Relaxed structures: P-62m TaN(10-10) on R-3 ZnTiO3(0001)

3 cells of TaN(10-10) on 2 of ZnTiO3(0001), with [1-210] along [1-210]; the film is strained by +0.8% and −2.4% in the plane and +1.0% along its normal. The learned potential PET-MAD placed the film on the substrate, for up to three pairs of terminations. DFT then relaxed up to 6 Å on each side of the interface, with the rest of the substrate held and the rest of the film rigid, and the same atoms of each slab alone.

The interface (27 N, 48 O, 27 Ta, 16 Ti and 16 Zn atoms), relaxed in r2SCAN+rVV10:
134
Lattice="5.0694 0 0 0 8.7805 0 0 0 44.8" pbc="T T F"
Zn 5.066 -0.001 7.152
Zn 2.531 4.39 7.152
O 3.213 0.046 7.384
O 0.966 1.579 7.385
O 3.417 2.761 7.385
O 0.679 4.436 7.384
O 3.501 5.969 7.385
O 0.883 7.151 7.385
Ti 5.067 2.925 8.21
Ti 2.532 7.315 8.21
Ti 2.533 1.462 8.697
Ti 5.067 5.852 8.697
O 4.207 1.6 9.563
O 1.575 2.839 9.566
O 4.353 4.333 9.565
O 1.672 5.991 9.563
O 4.109 7.23 9.566
O 1.819 8.723 9.565
Zn 2.534 4.388 10.426
Zn 5.069 8.778 10.426
Zn 0 2.926 11.144
Zn 2.534 7.316 11.144
O 3.517 0.088 11.986
O 0.852 1.301 11.986
O 3.235 3.002 11.986
O 0.982 4.478 11.986
O 3.387 5.691 11.986
O 0.7 7.392 11.986
Ti 2.535 1.463 12.801
Ti 0 5.854 12.801
Ti 0 0 13.362
Ti 2.535 4.39 13.362
O 1.682 0.163 14.178
O 4.087 1.375 14.178
O 1.834 2.852 14.178
O 4.217 4.553 14.178
O 1.552 5.766 14.178
O 4.369 7.242 14.178
Zn 0 2.927 15.01
Zn 2.535 7.317 15.01
Zn 2.535 1.463 15.761
Zn 0 5.854 15.761
O 0.7 1.538 16.593
O 3.517 3.015 16.593
O 0.852 4.227 16.593
O 3.235 5.929 16.593
O 0.982 7.405 16.593
O 3.387 8.618 16.593
Ti 0 0 17.409
Ti 2.535 4.39 17.409
Ti 0 2.927 17.97
Ti 2.535 7.317 17.97
O 4.369 1.389 18.785
O 1.682 3.09 18.785
O 4.087 4.302 18.785
O 1.834 5.779 18.785
O 4.217 7.48 18.785
O 1.552 8.693 18.785
Zn 2.525 1.461 19.613
Zn 0.006 5.85 19.58
Zn 2.545 4.416 20.348
Zn 5.059 8.774 20.38
O 3.353 2.762 21.137
O 0.991 1.545 21.241
O 0.746 4.475 21.152
O 3.505 5.981 21.151
O 0.894 7.185 21.245
O 3.221 0.041 21.28
Ti 4.985 2.947 21.993
Ti 2.612 7.28 22.104
Ti 0.09 5.872 22.482
Ti 2.471 1.53 22.585
O 4.376 4.332 23.132
O 4.18 1.677 23.254
O 4.09 7.151 23.319
O 1.588 2.785 23.626
O 1.606 6.092 23.599
O 1.829 0.032 23.681
Zn 4.775 0.02 23.887
Zn 3.647 4.365 24.792
Ta 1.582 5.902 25.648
Ta 1.561 2.91 25.656
Ta 1.667 0.007 25.752
N 4.751 0.011 25.835
N 4.738 5.841 25.846
N 4.723 2.95 25.855
Ta 4.201 1.483 27.229
Ta 4.206 7.314 27.222
Ta 4.209 4.4 27.322
N 2.654 0.011 27.514
N 2.611 2.94 27.476
N 2.615 5.859 27.471
N 0.119 0.008 28.508
N 0.113 2.932 28.532
N 0.116 5.866 28.53
Ta 1.656 1.475 28.761
Ta 1.657 4.4 28.771
Ta 1.658 7.324 28.759
N 2.192 0.009 30.274
Ta 4.206 0.007 30.278
N 2.188 2.937 30.279
Ta 4.201 2.932 30.291
N 2.189 5.864 30.278
Ta 4.202 5.863 30.291
Ta 1.668 1.476 31.781
Ta 1.668 4.402 31.781
Ta 1.668 7.329 31.781
N 0.112 0.003 32.061
N 0.112 2.93 32.061
N 0.112 5.857 32.061
N 2.648 0.001 33.022
N 2.648 2.928 33.022
N 2.648 5.855 33.022
Ta 4.198 1.468 33.309
Ta 4.198 4.395 33.309
Ta 4.198 7.322 33.309
Ta 1.675 0.001 34.798
N 4.723 0.004 34.834
Ta 1.675 2.928 34.798
N 4.723 2.931 34.834
Ta 1.675 5.855 34.798
N 4.723 5.858 34.834
Ta 4.136 1.469 36.336
Ta 4.136 4.396 36.336
Ta 4.136 7.322 36.336
N 2.581 0.005 36.678
N 2.581 2.932 36.678
N 2.581 5.858 36.678
N 5.063 0.004 37.647
Ta 1.433 1.472 37.624
N 5.063 2.931 37.647
Ta 1.433 4.399 37.624
N 5.063 5.858 37.647
Ta 1.433 7.326 37.624

The strained slab of P-62m TaN(10-10) alone (27 N and 27 Ta atoms), relaxed in r2SCAN+rVV10:
54
Lattice="5.0694 0 0 0 8.7805 0 0 0 25.6" pbc="T T F"
Ta 1.615 0.015 6.889
Ta 1.615 2.942 6.889
Ta 1.615 5.869 6.889
N 4.773 0.015 6.972
N 4.772 2.942 6.972
N 4.773 5.869 6.972
Ta 4.226 1.478 8.342
Ta 4.226 4.405 8.342
Ta 4.226 7.332 8.342
N 2.615 0.015 8.622
N 2.615 2.942 8.622
N 2.615 5.869 8.622
N 0.108 0.015 9.659
N 0.108 2.942 9.659
N 0.108 5.868 9.659
Ta 1.651 1.479 9.903
Ta 1.651 4.405 9.903
Ta 1.651 7.332 9.903
N 2.186 0.016 11.412
Ta 4.199 0.013 11.418
N 2.186 2.942 11.412
Ta 4.199 2.94 11.418
N 2.186 5.869 11.412
Ta 4.199 5.867 11.418
Ta 1.662 1.481 12.915
Ta 1.662 4.408 12.915
Ta 1.662 7.335 12.915
N 0.106 0.009 13.194
N 0.106 2.936 13.194
N 0.106 5.862 13.194
N 2.641 0.007 14.155
N 2.641 2.934 14.155
N 2.641 5.861 14.155
Ta 4.192 1.474 14.442
Ta 4.192 4.401 14.442
Ta 4.192 7.328 14.442
Ta 1.669 0.007 15.931
Ta 1.669 2.934 15.931
Ta 1.669 5.861 15.931
N 4.717 0.01 15.968
N 4.717 2.937 15.968
N 4.717 5.864 15.968
Ta 4.13 1.474 17.469
Ta 4.13 4.401 17.469
Ta 4.13 7.328 17.469
N 2.575 0.01 17.812
N 2.575 2.937 17.812
N 2.575 5.864 17.812
N 5.057 0.01 18.78
Ta 1.427 1.478 18.758
N 5.057 2.937 18.78
Ta 1.427 4.405 18.758
N 5.057 5.864 18.78
Ta 1.427 7.332 18.758

The interface (27 N, 48 O, 27 Ta, 16 Ti and 16 Zn atoms), relaxed in r2SCAN+rVV10:
134
Lattice="5.0694 0 0 0 8.7805 0 0 0 44.8" pbc="T T F"
Zn 5.066 -0.001 7.128
Zn 2.531 4.39 7.128
O 3.213 0.046 7.36
O 0.966 1.579 7.361
O 3.417 2.761 7.361
O 0.679 4.436 7.36
O 3.501 5.969 7.361
O 0.883 7.151 7.361
Ti 5.067 2.925 8.186
Ti 2.532 7.315 8.186
Ti 2.533 1.462 8.672
Ti 5.067 5.852 8.672
O 4.207 1.6 9.539
O 1.575 2.839 9.541
O 4.353 4.333 9.541
O 1.672 5.991 9.539
O 4.109 7.23 9.541
O 1.819 8.723 9.541
Zn 2.534 4.388 10.402
Zn 5.069 8.778 10.402
Zn 0 2.926 11.12
Zn 2.534 7.316 11.12
O 3.517 0.088 11.962
O 0.852 1.301 11.962
O 3.235 3.002 11.962
O 0.982 4.478 11.962
O 3.387 5.691 11.962
O 0.7 7.392 11.962
Ti 2.535 1.463 12.777
Ti 0 5.854 12.777
Ti 0 0 13.338
Ti 2.535 4.39 13.338
O 1.682 0.163 14.153
O 4.087 1.375 14.153
O 1.834 2.852 14.153
O 4.217 4.553 14.153
O 1.552 5.766 14.153
O 4.369 7.242 14.153
Zn 0 2.927 14.986
Zn 2.535 7.317 14.986
Zn 2.535 1.463 15.737
Zn 0 5.854 15.737
O 0.7 1.538 16.569
O 3.517 3.015 16.569
O 0.852 4.227 16.569
O 3.235 5.929 16.569
O 0.982 7.405 16.569
O 3.387 8.618 16.569
Ti 0 0 17.384
Ti 2.535 4.39 17.384
Ti 0 2.927 17.946
Ti 2.535 7.317 17.946
O 4.369 1.389 18.761
O 1.682 3.09 18.761
O 4.087 4.302 18.761
O 1.834 5.779 18.761
O 4.217 7.48 18.761
O 1.552 8.693 18.761
Zn 0.003 5.847 19.545
Zn 2.532 1.469 19.566
Zn 2.523 4.41 20.308
Zn 0.021 0.007 20.371
O 0.722 4.467 21.143
O 3.238 0.058 21.201
O 1.007 1.578 21.192
O 3.398 2.828 21.174
O 3.469 5.924 21.217
O 0.899 7.183 21.218
Ti 5.045 2.926 22.06
Ti 2.561 7.363 22.17
Ti 5.059 5.886 22.383
Ti 2.552 1.451 22.473
O 4.204 1.678 23.271
O 4.107 7.142 23.32
O 4.612 4.338 23.397
O 1.615 2.83 23.53
O 1.976 8.774 23.543
O 1.606 6.005 23.552
Zn 2.814 4.418 23.796
Zn 4.258 0.019 24.351
Ta 1.272 2.9 25.584
Ta 1.296 5.932 25.61
Ta 1.39 0.019 25.709
N 2.76 4.407 25.815
N 2.812 1.541 25.886
N 2.819 7.288 25.903
N 0.238 4.412 26.706
N 0.274 1.502 26.791
N 0.275 7.327 26.797
Ta 3.832 0.024 27.095
Ta 3.779 2.952 27.106
Ta 3.785 5.872 27.113
Ta 1.231 4.413 28.538
Ta 1.252 1.501 28.577
N 3.268 1.484 28.602
N 3.247 4.412 28.588
Ta 1.256 7.329 28.581
N 3.271 7.342 28.606
Ta 3.807 0.022 30.096
Ta 3.802 2.95 30.095
Ta 3.803 5.874 30.097
N 0.285 1.491 30.369
N 0.288 4.415 30.351
N 0.285 7.34 30.371
N 2.82 1.481 31.331
N 2.82 4.408 31.331
N 2.82 7.335 31.331
Ta 1.265 0.028 31.61
Ta 1.265 2.955 31.61
Ta 1.265 5.882 31.61
N 0.73 1.489 33.132
Ta 3.798 1.488 33.112
N 0.73 4.416 33.132
Ta 3.798 4.414 33.112
N 0.73 7.343 33.132
Ta 3.798 7.341 33.112
Ta 1.288 0.026 34.633
Ta 1.288 2.953 34.633
Ta 1.288 5.88 34.633
N 2.846 1.489 34.877
N 2.846 4.416 34.877
N 2.846 7.342 34.877
N 0.339 1.487 35.955
N 0.339 4.413 35.955
N 0.339 7.34 35.955
Ta 3.773 0.026 36.191
Ta 3.773 2.953 36.191
Ta 3.773 5.879 36.191
N 3.153 1.488 37.556
N 3.153 4.415 37.556
N 3.153 7.342 37.556
Ta 1.276 1.484 37.707
Ta 1.276 4.411 37.707
Ta 1.276 7.338 37.707

The strained slab of P-62m TaN(10-10) alone (27 N and 27 Ta atoms), relaxed in r2SCAN+rVV10:
54
Lattice="5.0694 0 0 0 8.7805 0 0 0 25.6" pbc="T T F"
Ta 1.429 0.019 6.803
Ta 1.429 2.946 6.803
Ta 1.429 5.873 6.803
N 2.869 1.482 6.939
N 2.869 4.409 6.939
N 2.869 7.335 6.939
N 0.304 1.482 7.811
N 0.304 4.409 7.811
N 0.304 7.336 7.811
Ta 3.855 0.018 8.185
Ta 3.855 2.945 8.185
Ta 3.855 5.872 8.185
Ta 1.291 1.482 9.641
Ta 1.291 4.409 9.641
Ta 1.291 7.336 9.641
N 3.305 1.482 9.677
N 3.305 4.408 9.677
N 3.305 7.335 9.677
Ta 3.847 0.018 11.181
Ta 3.847 2.945 11.181
Ta 3.847 5.871 11.181
N 0.327 1.484 11.435
N 0.327 4.411 11.435
N 0.327 7.338 11.435
N 2.861 1.477 12.407
N 2.861 4.404 12.407
N 2.861 7.33 12.407
Ta 1.306 0.024 12.686
Ta 1.306 2.951 12.686
Ta 1.306 5.878 12.686
N 0.77 1.485 14.208
Ta 3.839 1.483 14.188
N 0.77 4.412 14.208
Ta 3.839 4.41 14.188
N 0.77 7.338 14.208
Ta 3.839 7.337 14.188
Ta 1.328 0.022 15.709
Ta 1.328 2.949 15.709
Ta 1.328 5.876 15.709
N 2.887 1.484 15.953
N 2.887 4.411 15.953
N 2.887 7.338 15.953
N 0.379 1.482 17.031
N 0.379 4.409 17.031
N 0.379 7.336 17.031
Ta 3.814 0.021 17.267
Ta 3.814 2.948 17.267
Ta 3.814 5.875 17.267
N 3.194 1.484 18.633
N 3.194 4.411 18.633
N 3.194 7.338 18.633
Ta 1.317 1.48 18.783
Ta 1.317 4.407 18.783
Ta 1.317 7.334 18.783

The interface (27 N, 48 O, 27 Ta, 16 Ti and 16 Zn atoms), relaxed in r2SCAN+rVV10:
134
Lattice="5.0694 0 0 0 8.7805 0 0 0 44.8" pbc="T T F"
Zn 5.066 -0.001 6.914
Zn 2.531 4.39 6.914
O 3.213 0.046 7.145
O 0.966 1.579 7.147
O 3.417 2.761 7.146
O 0.679 4.436 7.145
O 3.501 5.969 7.147
O 0.883 7.151 7.146
Ti 5.067 2.925 7.971
Ti 2.532 7.315 7.971
Ti 2.533 1.462 8.458
Ti 5.067 5.852 8.458
O 4.207 1.6 9.324
O 1.575 2.839 9.327
O 4.353 4.333 9.326
O 1.672 5.991 9.324
O 4.109 7.23 9.327
O 1.819 8.723 9.326
Zn 2.534 4.388 10.187
Zn 5.069 8.778 10.187
Zn 0 2.926 10.905
Zn 2.534 7.316 10.905
O 3.517 0.088 11.747
O 0.852 1.301 11.747
O 3.235 3.002 11.747
O 0.982 4.478 11.747
O 3.387 5.691 11.747
O 0.7 7.392 11.747
Ti 2.535 1.463 12.563
Ti 0 5.854 12.563
Ti 0 0 13.124
Ti 2.535 4.39 13.124
O 1.682 0.163 13.939
O 4.087 1.375 13.939
O 1.834 2.852 13.939
O 4.217 4.553 13.939
O 1.552 5.766 13.939
O 4.369 7.242 13.939
Zn 0 2.927 14.771
Zn 2.535 7.317 14.771
Zn 2.535 1.463 15.522
Zn 0 5.854 15.522
O 0.7 1.538 16.355
O 3.517 3.015 16.355
O 0.852 4.227 16.355
O 3.235 5.929 16.355
O 0.982 7.405 16.355
O 3.387 8.618 16.355
Ti 0 0 17.17
Ti 2.535 4.39 17.17
Ti 0 2.927 17.731
Ti 2.535 7.317 17.731
O 4.369 1.389 18.547
O 1.682 3.09 18.547
O 4.087 4.302 18.547
O 1.834 5.779 18.547
O 4.217 7.48 18.547
O 1.552 8.693 18.547
Zn 2.524 1.454 19.371
Zn 0.01 5.85 19.355
Zn 2.539 4.418 20.098
Zn 5.069 0.001 20.18
O 3.348 2.769 20.891
O 0.775 4.476 20.942
O 3.527 5.984 20.875
O 3.208 0.039 21.023
O 1.02 1.557 21.015
O 0.909 7.185 21.017
Ti 4.958 2.943 21.761
Ti 2.662 7.262 21.827
Ti 0.141 5.9 22.275
Ti 2.479 1.557 22.35
O 4.22 1.632 22.944
O 4.349 4.345 22.856
O 4.101 7.158 23.049
O 1.616 6.141 23.4
O 1.677 2.768 23.474
O 2.126 0.096 23.645
Zn 4.222 0.03 24.159
Zn 3.386 4.429 24.403
N 0.103 1.475 25.36
N 0.118 4.501 25.398
N 0.125 7.478 25.371
Ta 1.456 3.053 25.534
Ta 1.486 5.914 25.532
Ta 1.535 0.096 25.554
N 2.101 1.569 27.041
Ta 4.123 1.562 27.042
N 2.112 7.401 27.045
N 2.054 4.488 27.11
Ta 4.076 4.49 27.065
Ta 4.129 7.409 27.05
Ta 1.585 0.095 28.566
Ta 1.567 3.022 28.571
Ta 1.57 5.95 28.573
N 0.023 1.557 28.844
N 0.027 7.417 28.848
N 0.012 4.487 28.858
N 2.563 1.559 29.814
N 2.556 4.484 29.82
N 2.564 7.411 29.815
Ta 4.107 0.098 30.083
Ta 4.105 3.025 30.089
Ta 4.105 5.951 30.089
Ta 1.574 1.55 31.588
N 4.633 1.567 31.589
Ta 1.574 4.477 31.588
N 4.633 4.494 31.589
Ta 1.574 7.404 31.588
N 4.633 7.42 31.589
Ta 4.09 0.098 33.111
Ta 4.09 3.025 33.111
Ta 4.09 5.952 33.111
N 2.536 1.558 33.362
N 2.536 4.484 33.362
N 2.536 7.411 33.362
N 5.055 1.558 34.391
N 5.055 4.485 34.391
N 5.055 7.412 34.391
Ta 1.556 0.096 34.599
Ta 1.556 3.023 34.599
Ta 1.556 5.949 34.599
N 2.111 1.558 36.097
N 2.111 4.485 36.097
N 2.111 7.411 36.097
Ta 4.117 1.56 36.218
Ta 4.117 4.487 36.218
Ta 4.117 7.413 36.218
Ta 1.391 0.096 37.494
Ta 1.391 3.023 37.494
Ta 1.391 5.95 37.494
N 0.119 1.558 37.918
N 0.119 4.485 37.918
N 0.119 7.412 37.918

The strained slab of P-62m TaN(10-10) alone (27 N and 27 Ta atoms), relaxed in r2SCAN+rVV10:
54
Lattice="5.0694 0 0 0 8.7805 0 0 0 25.92" pbc="T T F"
N 0.341 1.549 6.553
N 0.341 4.475 6.553
N 0.342 7.403 6.551
Ta 1.485 0.086 7.091
Ta 1.487 3.012 7.092
Ta 1.485 5.939 7.091
Ta 4.203 1.55 8.302
Ta 4.203 4.476 8.302
Ta 4.204 7.403 8.302
N 2.205 1.549 8.514
N 2.205 4.476 8.514
N 2.205 7.403 8.513
Ta 1.62 0.086 9.964
Ta 1.62 3.012 9.964
Ta 1.62 5.939 9.964
N 0.027 1.55 10.154
N 0.027 4.477 10.154
N 0.027 7.404 10.154
N 2.604 1.548 11.19
N 2.604 4.475 11.19
N 2.604 7.402 11.19
Ta 4.146 0.088 11.448
Ta 4.146 3.015 11.448
Ta 4.146 5.941 11.448
Ta 1.614 1.54 12.953
N 4.673 1.557 12.955
Ta 1.614 4.467 12.953
N 4.673 4.484 12.955
Ta 1.614 7.394 12.953
N 4.673 7.411 12.955
Ta 4.13 0.088 14.477
Ta 4.13 3.015 14.477
Ta 4.13 5.942 14.477
N 2.576 1.548 14.728
N 2.576 4.475 14.728
N 2.576 7.401 14.728
N 0.026 1.549 15.757
N 0.026 4.475 15.757
N 0.026 7.402 15.757
Ta 1.596 0.086 15.964
Ta 1.596 3.013 15.964
Ta 1.596 5.94 15.964
N 2.151 1.548 17.462
N 2.151 4.475 17.462
N 2.151 7.402 17.462
Ta 4.157 1.55 17.583
Ta 4.157 4.477 17.583
Ta 4.157 7.404 17.583
Ta 1.431 0.087 18.86
Ta 1.431 3.014 18.86
Ta 1.431 5.94 18.86
N 0.159 1.549 19.284
N 0.159 4.475 19.284
N 0.159 7.402 19.284
